Relaxed surfaces of PCu3Te4 (I-42m)

Miller indices refer to the conventional cell with roughly a = 5.8 Å, c = 11.6 Å. A slab's termination, or an adsorbate's site, needn't be the most stable one. Unless it was free, the lattice is the bulk crystal's, which may come from another functional.

A (001) slab (18 Cu, 6 P and 24 Te atoms), relaxed in r2SCAN+rVV10 with the first 24 atoms held:
48
Lattice="8.3412 0 0 0 8.3412 0 0 0 30.1601" pbc="T T F"
Te 0 2.088 11.437
Te 4.171 2.083 11.437
Te 0 6.253 11.437
Te 4.171 6.259 11.437
Cu 0 0 12.926
P 4.171 0 12.926
P 0 4.171 12.926
Cu 4.171 4.171 12.926
Te 2.088 0 14.416
Te 6.253 0 14.416
Te 2.083 4.171 14.416
Te 6.259 4.171 14.416
Cu 2.085 2.085 15.825
Cu 6.256 2.085 15.825
Cu 2.085 6.256 15.825
Cu 6.256 6.256 15.825
Te 0 2.083 17.234
Te 4.171 2.088 17.234
Te 0 6.259 17.234
Te 4.171 6.253 17.234
P 0 0 18.723
Cu 4.171 0 18.723
Cu 0 4.171 18.723
P 4.171 4.171 18.723
P 0 0.867 7.351
P 4.171 3.303 7.351
Cu 4.171 1.386 8.497
Cu 0 2.784 8.497
Te 2.147 4.27 8.494
Te 6.194 4.27 8.494
Te 2.023 8.242 8.494
Te 6.318 8.242 8.494
Cu 2.085 2.085 9.91
Cu 6.256 2.085 9.91
Cu 2.085 6.256 10.07
Cu 6.256 6.256 10.07
Te 2.126 4.172 20.216
Te 6.216 4.172 20.216
Te 2.045 8.34 20.216
Te 6.296 8.34 20.216
Cu 2.085 2.085 21.679
Cu 6.256 2.085 21.679
Cu 2.085 6.256 21.683
Cu 6.256 6.256 21.683
Te 4.171 1.416 22.985
Te 0 2.755 22.985
Te 0 5.581 22.987
Te 4.171 6.93 22.987

A (001) slab (9 Cu, 3 P and 12 Te atoms), relaxed in r2SCAN+rVV10:
24
Lattice="5.8981 0 0 0 5.8981 0 0 0 31.6495" pbc="T T F"
Te 4.287 1.297 8.378
Te 1.371 4.529 8.428
Cu 0.528 2.272 9.251
P 5.81 0.025 9.91
Cu 2.886 2.92 9.906
Te 4.345 4.318 11.469
Te 1.503 1.457 11.568
Cu 5.869 2.935 12.894
Cu 2.976 5.8 12.928
Te 4.389 1.46 14.311
Te 1.402 4.427 14.335
P 2.888 2.94 15.816
Cu 5.827 5.889 15.816
Te 1.402 1.453 17.298
Te 4.389 4.42 17.322
Cu 2.976 0.079 18.705
Cu 5.869 2.945 18.738
Te 1.503 4.422 20.065
Te 4.345 1.561 20.164
Cu 2.886 2.959 21.727
P 5.81 5.854 21.722
Cu 0.528 3.608 22.381
Te 1.371 1.351 23.205
Te 4.287 4.582 23.254

A (110) slab (9 Cu, 3 P and 12 Te atoms), relaxed in r2SCAN+rVV10 with the first 8 atoms held:
24
Lattice="7.141 0 0 -2.2693 6.7708 0 0 0 24.6892" pbc="T T F"
Cu 3.57 0 11.303
Te 3.645 2.516 11.306
Cu -1.135 3.385 11.303
Te -1.06 5.901 11.301
Cu 0 0 13.389
Te 0.01 2.565 13.389
P 2.436 3.385 13.389
Te 2.443 5.946 13.389
Te 3.455 2.652 6.709
Te -1.143 5.96 7.255
Cu 3.231 0.478 7.825
Cu 5.445 3.556 7.825
Cu 2.621 3.252 9.016
Te 0.09 2.578 9.232
Te 2.456 5.866 9.232
P 7.11 0.022 9.254
Te 3.693 2.481 15.447
Cu -1.071 3.398 15.538
Te -1.115 5.94 15.466
Cu 1.309 6.706 15.538
Cu 2.059 3.656 16.983
P -2.197 6.719 17.612
Te -0.079 2.476 17.676
Te 2.498 6.059 17.676

A (102) slab (15 Cu, 5 P and 20 Te atoms), relaxed in r2SCAN+rVV10:
40
Lattice="5.8981 0 0 0 16.5394 0 0 0 22.5885" pbc="T T F"
Te 1.631 12.332 6.843
Te 1.431 0.031 7.093
Te 1.529 3.805 7.112
Te 1.284 8.067 7.131
P 3.13 1.872 7.203
Cu 2.538 5.988 7.73
Cu 2.532 14.444 7.748
Cu 2.479 10.2 7.773
Cu 0.346 12.284 8.994
Te 4.573 10.301 9.134
Cu 0.11 3.88 9.202
Te 4.489 5.92 9.226
P 5.887 8.081 9.23
Te 4.563 14.266 9.184
Cu 0.073 16.407 9.245
Te 4.419 1.902 9.395
Cu 2.998 10.184 11.091
Te 1.539 3.904 11.291
Cu 2.988 6.023 11.294
Te 1.539 8.142 11.298
Te 1.527 12.227 11.259
P 3.086 14.292 11.294
Te 1.527 16.358 11.33
Cu 2.998 1.861 11.498
Te 4.419 10.143 13.193
Cu 0.073 12.177 13.344
P 5.887 3.964 13.359
Te 4.489 6.125 13.362
Cu 0.11 8.165 13.386
Te 4.563 14.318 13.405
Te 4.573 1.744 13.455
Cu 0.346 16.3 13.594
Cu 2.479 1.845 14.815
Cu 2.532 14.14 14.84
Cu 2.538 6.058 14.859
P 3.13 10.173 15.386
Te 1.284 3.978 15.458
Te 1.529 8.24 15.477
Te 1.431 12.014 15.496
Te 1.631 16.253 15.746

A (112) slab (12 Cu, 4 P and 16 Te atoms), relaxed in r2SCAN+rVV10 with the first 16 atoms held:
32
Lattice="7.141 0 0 0 8.3412 0 0 0 25.2861" pbc="T T F"
Te 1.06 2.083 10.515
Te 1.06 6.259 10.515
Te 4.695 0 10.565
Te 4.698 4.171 10.56
P 2.269 0 11.385
Cu 5.84 2.085 11.385
Cu 2.269 4.171 11.385
Cu 5.84 6.256 11.385
Te 2.262 0 13.946
Te 5.765 2.088 13.901
Te 5.765 6.253 13.901
Te 2.259 4.171 13.95
Cu 6.974 0 14.771
Cu 3.404 2.085 14.771
P 6.974 4.171 14.771
Cu 3.404 6.256 14.771
Te 3.535 2.136 7.065
Te 3.535 6.205 7.065
Te 7.105 0 7.233
Te 7.077 4.171 7.186
Cu 4.699 0 7.985
Cu 1.156 2.078 7.98
P 4.693 4.171 8.018
Cu 1.156 6.263 7.98
Te 6.808 0 17.337
Te 3.387 2.003 17.332
Te 3.387 6.338 17.332
Te 7.016 4.171 17.368
Cu 4.566 4.171 17.626
Cu 0.976 2.014 17.685
Cu 0.976 6.328 17.685
P 4.535 0 18.406

A (111) slab (18 Cu, 6 P and 24 Te atoms), relaxed in r2SCAN+rVV10 with the first 20 atoms held:
48
Lattice="8.3412 0 0 -4.1706 12.3204 0 0 0 25.5315" pbc="T T F"
Cu 0 5.454 10.553
P 4.171 5.454 10.553
Te 0 0.696 11.054
Te 4.171 0.695 11.059
Cu 2.085 2.021 11.534
Cu 6.256 2.021 11.534
Te -2.083 9.507 12.011
Te 2.083 9.507 12.011
P 0 10.909 12.515
Cu 4.171 10.909 12.515
Te 0 6.149 13.022
Te 4.171 6.151 13.017
Cu -2.085 7.476 13.496
Cu 2.085 7.476 13.496
Te 2.083 2.641 13.973
Te 6.259 2.641 13.973
P 0 4.042 14.477
Cu 4.171 4.042 14.477
Te 0 11.605 14.979
Te 4.171 11.603 14.984
Te 4.171 1.684 6.635
Te 0 1.925 7.271
Te -2.128 10.858 8.033
Te 2.128 10.858 8.033
Cu 2.36 2.558 8.054
Cu 5.981 2.558 8.054
Cu 4.171 0.013 8.547
P 4.171 12.184 8.639
Te 0 7.527 9.137
Te 4.171 7.496 9.102
Cu -2.073 8.851 9.566
Cu 2.073 8.851 9.566
Te 2.081 4.068 10.005
Te 6.261 4.068 10.005
Cu 2.074 0.635 15.539
Cu 6.267 0.635 15.539
Cu 0 9.307 15.877
Te -2.185 8.114 15.972
Te 2.185 8.114 15.972
P 4.171 9.636 16.591
Cu 2.142 5.834 16.927
Cu 6.199 5.834 16.927
Te 4.171 4.462 17.006
Te 0 4.592 16.977
Cu 0 2.166 17.715
Te 2.212 0.965 18.038
Te 6.129 0.965 18.038
P 4.171 2.473 18.578

A (211) slab (12 Cu, 4 P and 16 Te atoms), relaxed in r2SCAN+rVV10 with the first 12 atoms held:
32
Lattice="7.141 0 0 -0.1665 10.9792 0 0 0 24.2379" pbc="T T F"
Cu 5.84 5.471 10.345
Te 3.478 6.277 10.673
P 4.705 1.547 10.988
Te 2.28 2.306 11.3
Cu 3.404 8.603 11.631
Te 1.043 9.406 11.964
Cu 2.269 4.679 12.274
Te 6.982 5.442 12.587
Cu 1.135 0.755 12.917
Te 5.914 1.561 13.245
P 6.974 7.811 13.56
Te 4.549 8.57 13.872
Te 2.044 3.976 7.496
Te 0.539 10.889 7.535
P 2.254 6.281 8.438
Te 7.02 6.989 8.673
Cu 2.585 10.878 8.789
Cu 3.552 2.446 8.884
Cu 1.118 1.959 8.983
Te 6 3.116 9.385
Cu 0.047 9.421 9.566
Te 4.59 10.185 10.019
Cu 5.915 3.883 14.263
Te 3.454 4.581 14.572
Cu 2.994 6.986 15.01
Cu 4.844 10.889 14.993
Te 2.509 0.678 15.059
Te 0.797 7.884 15.835
Cu 0.347 10.37 15.897
P 2.463 2.902 16.239
Te -0.044 3.402 16.455
Te 6.093 0.84 17.135

A (213) slab (15 Cu, 5 P and 20 Te atoms), relaxed in r2SCAN+rVV10 with the first 16 atoms held:
40
Lattice="7.141 0 0 2.4358 12.9618 0 0 0 24.86" pbc="T T F"
Te 2.425 0.214 10.402
Cu 6.006 10.949 10.65
Te 5.932 2.238 10.898
P 0 0 11.194
Te 2.428 4.241 11.487
Cu 3.57 2.013 11.739
Te 5.932 6.269 11.989
Cu 7.141 4.026 12.283
Te 2.425 8.266 12.581
Cu 3.57 6.039 12.828
Te 5.932 10.289 13.077
P 7.141 8.052 13.373
Te 2.428 12.293 13.666
Cu 3.57 10.065 13.917
Te 3.496 1.358 14.168
Cu 7.141 12.078 14.462
Te 4.91 1.029 6.93
Te 1.242 3.277 7.604
Cu 2.813 1.395 8.199
Te 4.855 5.102 8.286
Cu 5.96 2.794 8.408
Te 8.407 7.125 8.616
Cu 6.721 12.349 8.659
P 2.445 4.946 9.032
Te 4.933 9.209 9.107
Cu 6.035 6.98 9.54
Te 8.477 11.063 9.87
Cu 2.631 8.752 10.056
Te 7.007 3.278 14.73
Cu 1.152 1.117 15.042
Te 3.538 5.245 15.274
Cu 1.073 5.262 15.553
P 4.692 3.001 15.716
Te 7.214 7.514 15.881
Cu 4.744 7.28 16.051
Te 3.51 9.415 16.379
Cu 8.178 9.752 16.468
Te 7.066 11.858 17.041
Te 0.833 0.245 17.373
P 4.685 11.261 17.684

A (312) slab (18 Cu, 6 P and 24 Te atoms), relaxed in r2SCAN+rVV10 with the first 16 atoms held:
48
Lattice="7.141 0 0 -2.6023 15.9044 0 0 0 23.596" pbc="T T F"
Cu 1.135 1.789 10.681
P 2.269 5.765 10.681
Cu 3.404 9.741 10.681
Cu 4.539 13.717 10.681
Te 5.914 2.528 11.139
Te -0.156 6.464 11.111
Te 1.043 10.483 11.135
Te 2.11 14.419 11.114
P 4.705 0.695 12.457
Cu 5.84 4.671 12.457
Cu -0.166 8.647 12.457
Cu 0.968 12.623 12.457
Te 2.28 1.394 12.887
Te 3.478 5.413 12.91
Te 4.546 9.35 12.889
Te -1.393 13.363 12.915
Te 5.435 4.746 6.973
Te -0.311 8.728 7.541
Te 1.015 12.487 7.517
P 4.1 15.244 7.47
Te 4.718 0.773 7.59
Cu 0.298 4.497 8.263
Cu 3.1 13.537 8.557
Cu 1.106 6.961 8.748
Cu 4.937 3.033 8.8
Cu 5.823 6.534 8.754
Cu 0.915 14.743 8.801
P -0.16 10.804 8.939
Te 4.516 11.477 9.197
Te 2.314 3.612 9.34
Te 3.538 7.531 9.388
Te -1.408 15.59 9.35
P 4.493 11.568 14.241
Cu 2.466 3.492 14.344
Cu 3.422 7.56 14.262
Cu -1.242 15.441 14.344
Te 6.039 0.407 14.579
Te -0.043 4.25 14.638
Te 0.984 8.146 14.68
Te 2.037 12.248 14.758
Cu 5.252 2.718 15.33
Cu 1.666 14.669 15.345
Cu 0.454 10.431 15.444
P -0.224 6.369 16.044
Te 4.556 6.745 16.356
Te -1.598 11.409 16.405
Te 3.173 2.612 16.64
Te -0.189 15.744 16.615
